Relaxed structures: Fm-3m Au(111) on R-3c Cr2O3(0001)

3 cells of Au(111) on 1 of Cr2O3(0001), with [1-21] along [1-210]; the film is strained by −1.8% and −1.8% in the plane and +2.5% along its normal. The learned potential PET-MAD placed the film on the substrate, for up to three pairs of terminations. DFT then relaxed up to 6 Å on each side of the interface, with the rest of the substrate held and the rest of the film rigid, and the same atoms of each slab alone.

The interface (Au15Cr16O24), relaxed in r2SCAN+rVV10:
55
Lattice="4.943 0 0 -2.4715 4.2808 0 0 0 43.2" pbc="T T F"
Cr -0.002 2.854 7.346
O 1.537 0.067 7.506
O 4.116 1.299 7.505
O 1.758 2.915 7.504
Cr 2.471 1.427 8.414
Cr 4.942 0 8.761
O 3.24 0.105 9.761
O 0.944 1.421 9.763
O 3.231 2.754 9.762
Cr -0.001 2.854 10.614
Cr 2.471 1.427 11.191
O -0.76 1.537 12.032
O 1.521 2.854 12.032
O -0.76 4.171 12.032
Cr 0 0 12.98
Cr 0 2.854 13.354
O 3.423 0 14.303
O 0.76 1.317 14.303
O -1.711 2.964 14.303
Cr 2.471 1.427 15.251
Cr 0 0 15.625
O 1.711 0.11 16.574
O 3.992 1.427 16.574
O 1.711 2.744 16.574
Cr 0 2.854 17.522
Cr 2.471 1.427 17.896
O 0.76 1.537 18.845
O -1.521 2.854 18.845
O 0.76 4.171 18.845
Cr 0 0 19.779
Cr 0 2.854 20.156
O 1.54 0.024 21.086
O 4.153 1.321 21.086
O 1.723 2.936 21.086
Cr 2.472 1.427 22.131
Cr 0 0 22.342
O 3.271 0.056 23.307
O 0.886 1.421 23.306
O 3.26 2.805 23.306
Cr 0.001 2.853 23.931
Au 3.333 0.053 26.195
Au 0.856 1.468 26.219
Au -1.62 2.898 26.221
Au 1.665 0.027 28.642
Au 1.667 2.879 28.643
Au -0.813 1.441 28.655
Au 2.46 1.409 31.048
Au -0.012 2.837 31.048
Au 2.46 4.263 31.048
Au 0.808 1.414 33.486
Au 3.279 2.841 33.486
Au 0.808 4.268 33.486
Au 4.105 1.415 35.986
Au 1.633 2.842 35.986
Au -0.838 4.269 35.986

The strained slab of Fm-3m Au(111) alone (Au15), relaxed in r2SCAN+rVV10:
15
Lattice="4.943 0 0 -2.4715 4.2808 0 0 0 23.04" pbc="T T F"
Au 3.363 0.041 6.657
Au 0.891 1.467 6.657
Au -1.58 2.894 6.657
Au 1.694 0.037 9.121
Au -0.777 1.464 9.121
Au 1.694 2.891 9.121
Au 0.016 0.035 11.522
Au 2.487 1.462 11.522
Au 0.015 2.889 11.522
Au 3.307 0.039 13.96
Au 0.835 1.466 13.96
Au -1.636 2.893 13.96
Au 1.661 0.04 16.459
Au -0.811 1.467 16.459
Au 1.661 2.894 16.459
